Relaxed structures from a DFT study of Si at the coincidence interface of Mo(110) with O-terminated α-quartz SiO2(0001)

They can include metastable forms and reference structures, such as a clean host or a free molecule. Learned potentials proposed many of the starting structures, and made any amorphous part.

A slab (Mo101O72Si31, net moment 1.5 μB), relaxed in r2SCAN with the first 35 atoms held:
204
Lattice="-5.4572 7.7176 0 -11.8239 -5.1451 0 0 0 35.64" pbc="T T F"
Si -12.531 -2.792 15.338
Si -7.523 -2.19 15.453
Si -14.877 1.474 15.468
Si -10.098 1.715 15.466
Si -5.642 1.717 15.479
Si -8.305 5.784 15.452
O -11.284 -2.181 16.149
O -13.486 1.748 16.289
O -7.02 1.66 16.337
O -9.639 5.588 16.342
O -8.462 -3.113 16.423
O -1.855 1.932 16.425
O -6.837 -1.115 16.478
O -10.925 0.724 16.47
O -9.459 2.805 16.505
O -16.039 1.476 16.639
O -4.506 1.902 16.625
O -7.241 6.363 16.605
Mo -7.851 2.904 17.947
Mo -13.236 3.101 17.922
Mo -7.103 0.399 17.982
Mo -1.542 0.508 18.017
Mo -12.432 0.595 17.952
Mo -11.426 -2.147 18.101
Mo -5.852 -2.061 18.081
Mo -5.995 5.548 18.121
Mo -8.857 -2.112 18.238
Mo -9.684 0.322 18.194
Mo -16.141 3.01 18.227
Mo -5.123 3.145 18.238
Mo -2.332 3.076 18.17
Mo -10.656 3.222 18.189
Mo -8.697 5.745 18.187
Mo -15.092 0.411 18.263
Mo -4.177 0.569 18.258
O -6.784 4.029 6.283
O -4.446 -1.394 6.556
O -13.898 -0.533 6.647
O -9.799 4.836 6.755
O -12.498 4.26 6.982
O -0.374 0.178 7.247
O -12.623 0.269 7.248
O -9.737 -3.829 7.287
O -8.75 -1.384 7.331
O -7.8 1.062 7.359
Si -8.443 -2.961 7.649
Si -6.869 3.542 7.803
Si -11.077 4.397 7.755
O -8.046 2.35 8.014
Si -4.569 -0.849 8.135
Si -16.301 2.982 8.069
Si -13.4 -0.827 8.155
Si -8.645 -0.062 8.252
O -5.424 3.083 8.384
O -5.149 0.593 8.482
O -15.539 1.616 8.505
O -12.731 -2.212 8.586
O -5.639 -1.961 8.67
O -10.058 0.58 8.727
O -10.733 3.129 8.69
O -3.148 -0.861 8.897
O -7.37 4.557 8.955
O -8.158 -3.106 9.25
Si -5.251 1.886 9.444
O -11.267 -4.077 9.53
O -14.229 -0.394 9.461
O -7.876 -0.517 9.624
Si -10.381 1.873 9.655
Si -8.001 5.71 9.838
Si -15.131 0.89 9.861
Si -12.2 -2.848 9.974
Si -7.755 -1.978 10.328
O -3.975 2.167 10.383
O -6.494 1.766 10.472
O -11.658 1.551 10.612
O -9.138 2.106 10.681
O -9.208 5.053 10.682
O -4.573 5.494 10.704
O -11.343 -1.717 10.776
O -14.262 1.849 10.838
O -6.998 6.385 10.909
O -1.524 1.857 11.027
O -6.389 -2.302 11.088
O -8.827 -2.097 11.51
Si -7.752 1.841 11.458
Si -2.966 2.273 11.621
Si -12.882 1.71 11.652
Si -10.382 5.39 11.7
Si -5.651 6.089 11.732
Si -10.314 -1.825 12.004
O -2.952 3.737 12.335
O -4.719 -0.879 12.37
O -7.798 0.489 12.376
O -16.915 2.282 12.415
O -7.522 3.05 12.521
O -12.711 3.058 12.551
O -13 0.459 12.69
O -3.381 1.293 12.842
O -10.322 4.205 12.8
O -10.235 -0.442 12.855
O -10.663 -3.026 13.001
O -5.917 5.067 12.953
Si -13.912 -0.627 13.457
Si -8.789 -0.097 13.506
Si -4.098 0.036 13.515
Si -10.992 -4.466 13.589
Si -11.562 3.536 13.569
Si -6.731 3.873 13.639
O -13.028 -1.713 14.259
O -8.275 -1.416 14.275
O -2.985 -0.781 14.351
O -11.111 2.228 14.365
O -15.186 2.664 14.424
O -5.676 2.985 14.486
O -14.826 0.101 14.61
O -5.283 0.441 14.563
O -12.19 -4.218 14.652
O -8.914 1.005 14.672
O -11.938 4.578 14.729
O -7.766 4.447 14.76
Mo -11.515 1.796 20.226
Mo -8.725 1.765 20.245
Mo -12.398 -3.367 20.34
Mo -9.656 -3.391 20.312
Mo -13.25 -0.811 20.318
Mo -10.595 -0.781 20.331
Mo -7.818 -0.831 20.333
Mo -5.132 -0.786 20.291
Mo -14.177 1.759 20.283
Mo -6.05 1.795 20.289
Mo -3.265 1.77 20.311
Mo -9.641 4.336 20.303
Mo -12.406 4.378 20.337
Mo -6.946 4.356 20.296
Mo -4.183 4.353 20.349
Mo -5.144 6.934 20.295
Mo -2.355 -0.797 20.371
Mo -8.76 -2.07 22.546
Mo -6.011 -2.094 22.535
Mo -15.112 0.493 22.544
Mo -12.376 0.493 22.548
Mo -9.671 0.498 22.515
Mo -6.934 0.483 22.537
Mo -5.111 3.047 22.549
Mo -13.287 3.061 22.535
Mo -10.553 3.055 22.524
Mo -7.842 3.055 22.535
Mo -8.756 5.637 22.541
Mo -11.47 -2.101 22.568
Mo -4.206 0.488 22.555
Mo -1.474 0.487 22.556
Mo -16.018 3.053 22.554
Mo -2.374 3.068 22.562
Mo -6.017 5.62 22.565
Mo -12.382 -3.369 24.795
Mo -9.651 -3.38 24.785
Mo -13.297 -0.801 24.773
Mo -10.564 -0.802 24.788
Mo -7.84 -0.796 24.756
Mo -5.106 -0.798 24.77
Mo -2.378 -0.791 24.793
Mo -14.205 1.772 24.778
Mo -11.474 1.769 24.76
Mo -8.748 1.774 24.758
Mo -6.02 1.779 24.761
Mo -3.289 1.774 24.785
Mo -12.387 4.343 24.751
Mo -9.657 4.345 24.762
Mo -4.194 4.344 24.788
Mo -6.932 4.353 24.761
Mo -5.104 6.924 24.781
Mo -11.485 -2.086 27.034
Mo -8.74 -2.1 27.014
Mo -6.022 -2.081 27
Mo -15.112 0.486 26.991
Mo -12.391 0.491 27.007
Mo -9.667 0.477 27.02
Mo -6.926 0.487 27.004
Mo -4.207 0.503 27.016
Mo -1.46 0.49 27.039
Mo -7.835 3.049 27.009
Mo -2.358 3.046 27.044
Mo -16.042 3.074 27.041
Mo -13.287 3.05 27
Mo -10.57 3.073 27.007
Mo -5.115 3.072 26.998
Mo -8.736 5.642 27.024
Mo -6.011 5.631 27.011
Mo -9.583 -3.339 29.094
Mo -10.545 -0.769 29.086
Mo -7.797 -0.765 29.13
Mo -5.153 -0.833 29.133
Mo -2.402 -0.822 29.086
Mo -13.318 -0.7 29.107
Mo -3.362 1.75 29.099
Mo -14.166 1.759 29.134
Mo -11.471 1.818 29.134
Mo -8.75 1.771 29.134
Mo -6.004 1.772 29.139
Mo -12.399 4.349 29.139
Mo -6.93 4.301 29.138
Mo -9.655 4.351 29.133
Mo -4.233 4.365 29.136
Mo -5.084 6.822 29.106

A slab (Mo101O72Si30, net moment 3.4 μB), relaxed in r2SCAN with the first 35 atoms held:
203
Lattice="-5.4572 7.7176 0 -11.8239 -5.1451 0 0 0 35.64" pbc="T T F"
Si -12.531 -2.792 15.338
Si -7.523 -2.19 15.453
Si -14.877 1.474 15.468
Si -10.098 1.715 15.466
Si -5.642 1.717 15.479
Si -8.305 5.784 15.452
O -11.284 -2.181 16.149
O -13.486 1.748 16.289
O -7.02 1.66 16.337
O -9.639 5.588 16.342
O -8.462 -3.113 16.423
O -1.855 1.932 16.425
O -6.837 -1.115 16.478
O -10.925 0.724 16.47
O -9.459 2.805 16.505
O -16.039 1.476 16.639
O -4.506 1.902 16.625
O -7.241 6.363 16.605
Mo -7.851 2.904 17.947
Mo -13.236 3.101 17.922
Mo -7.103 0.399 17.982
Mo -1.542 0.508 18.017
Mo -12.432 0.595 17.952
Mo -11.426 -2.147 18.101
Mo -5.852 -2.061 18.081
Mo -5.995 5.548 18.121
Mo -8.857 -2.112 18.238
Mo -9.684 0.322 18.194
Mo -16.141 3.01 18.227
Mo -5.123 3.145 18.238
Mo -2.332 3.076 18.17
Mo -10.656 3.222 18.189
Mo -8.697 5.745 18.187
Mo -15.092 0.411 18.263
Mo -4.177 0.569 18.258
O -6.643 4.166 6.462
O -4.5 -1.13 6.682
O -11.379 -4.377 6.819
O -8.926 -0.357 6.772
O -8.04 0.556 6.769
O -10.08 5.104 6.787
O -14.583 -0.786 6.873
O -13.074 -0.24 6.907
O -12.676 4.478 7.703
O -5.787 6.231 7.922
Si -6.279 4.689 7.955
Si -11.07 4.671 8.061
Si -13.679 -0.99 8.208
Si -4.549 -0.531 8.242
Si -16.762 2.45 8.184
O -10.626 -1.854 8.278
Si -9.65 -0.674 8.409
O -5.048 0.982 8.388
O -15.297 1.931 8.639
O -5.277 3.557 8.571
O -13.307 -2.442 8.735
O -10.219 0.797 8.784
O -10.519 3.375 8.84
O -5.572 -1.628 8.88
O -7.523 4.679 9.01
O -3.147 -0.626 9.052
O -13.106 4.193 9.094
O -8.282 -0.867 9.318
Si -5.309 2.192 9.441
O -11.821 -4.426 9.482
O -14.05 -0.168 9.547
Si -10.415 2.044 9.769
Si -12.488 -3.052 9.987
Si -15.023 1.054 9.95
Si -8.103 5.839 9.951
Si -7.855 -2.211 10.103
O -6.682 1.868 10.233
O -4.201 2.334 10.601
O -4.575 5.636 10.627
O -11.71 1.803 10.717
O -9.36 5.19 10.711
O -11.577 -1.996 10.845
O -9.192 2.169 10.815
O -9.057 -2.659 11.069
O -6.606 -2.108 11.136
O -1.752 1.686 11.137
O -14.308 1.931 11.093
O -7.061 6.346 11.069
Si -7.74 1.928 11.44
Si -5.104 -2.146 11.689
Si -3.084 2.325 11.748
Si -5.622 6.136 11.747
Si -10.318 -2.047 11.841
Si -12.885 1.823 11.812
O -4.806 -0.692 12.316
O -2.904 3.83 12.342
O -7.701 0.587 12.38
O -16.921 2.358 12.399
O -9.993 -0.593 12.508
O -7.409 3.151 12.455
O -12.77 3.164 12.723
O -12.904 0.523 12.8
O -10.438 4.426 12.824
O -3.507 1.438 13.039
O -5.765 5.1 12.989
O -10.571 -3.001 13.108
Si -8.721 -0.144 13.409
Si -13.857 -0.588 13.486
Si -10.98 -4.451 13.61
Si -4.159 0.075 13.555
Si -11.547 3.624 13.647
Si -6.648 3.925 13.63
O -8.138 -1.47 14.154
O -13 -1.71 14.258
O -3.042 -0.806 14.323
O -10.984 2.278 14.288
O -15.185 2.646 14.425
O -5.655 2.977 14.483
O -14.801 0.09 14.641
O -5.341 0.391 14.63
O -12.189 -4.223 14.664
O -9.005 0.845 14.661
O -7.714 4.476 14.739
O -11.872 4.526 14.925
Mo -11.515 1.796 20.225
Mo -8.726 1.766 20.245
Mo -12.398 -3.367 20.34
Mo -9.656 -3.39 20.313
Mo -13.249 -0.811 20.318
Mo -10.595 -0.781 20.331
Mo -7.818 -0.83 20.334
Mo -5.132 -0.786 20.29
Mo -14.177 1.76 20.282
Mo -6.05 1.796 20.289
Mo -3.265 1.77 20.311
Mo -9.641 4.336 20.303
Mo -12.406 4.379 20.337
Mo -6.947 4.356 20.296
Mo -4.183 4.353 20.349
Mo -5.144 6.934 20.295
Mo -2.355 -0.796 20.371
Mo -8.76 -2.07 22.546
Mo -6.011 -2.094 22.535
Mo -15.112 0.493 22.544
Mo -12.376 0.493 22.548
Mo -9.671 0.498 22.514
Mo -6.934 0.483 22.536
Mo -5.111 3.048 22.549
Mo -13.287 3.061 22.535
Mo -10.553 3.055 22.524
Mo -7.842 3.055 22.535
Mo -8.756 5.638 22.541
Mo -11.47 -2.101 22.568
Mo -4.206 0.489 22.555
Mo -1.474 0.487 22.556
Mo -16.018 3.053 22.554
Mo -2.374 3.068 22.562
Mo -6.017 5.621 22.565
Mo -12.382 -3.369 24.795
Mo -9.651 -3.379 24.785
Mo -13.297 -0.801 24.773
Mo -10.564 -0.802 24.788
Mo -7.84 -0.796 24.756
Mo -5.106 -0.798 24.769
Mo -2.378 -0.791 24.793
Mo -14.205 1.772 24.778
Mo -11.474 1.769 24.76
Mo -8.748 1.774 24.757
Mo -6.02 1.78 24.761
Mo -3.289 1.774 24.785
Mo -12.387 4.343 24.75
Mo -9.657 4.345 24.762
Mo -4.194 4.344 24.788
Mo -6.932 4.354 24.761
Mo -5.104 6.924 24.781
Mo -11.485 -2.085 27.034
Mo -8.74 -2.1 27.014
Mo -6.022 -2.081 26.999
Mo -15.112 0.486 26.991
Mo -12.391 0.492 27.007
Mo -9.667 0.477 27.019
Mo -6.926 0.487 27.004
Mo -4.207 0.504 27.016
Mo -1.46 0.49 27.039
Mo -7.835 3.049 27.009
Mo -2.358 3.046 27.044
Mo -16.042 3.075 27.041
Mo -13.288 3.05 27
Mo -10.57 3.073 27.007
Mo -5.115 3.072 26.998
Mo -8.736 5.643 27.024
Mo -6.011 5.631 27.011
Mo -9.583 -3.339 29.094
Mo -10.545 -0.768 29.086
Mo -7.797 -0.765 29.13
Mo -5.153 -0.833 29.133
Mo -2.403 -0.821 29.086
Mo -13.318 -0.699 29.107
Mo -14.166 1.759 29.134
Mo -11.471 1.818 29.134
Mo -8.749 1.771 29.134
Mo -6.004 1.772 29.139
Mo -3.363 1.75 29.099
Mo -12.399 4.349 29.139
Mo -6.93 4.302 29.138
Mo -9.655 4.352 29.133
Mo -4.233 4.365 29.136
Mo -5.084 6.822 29.106
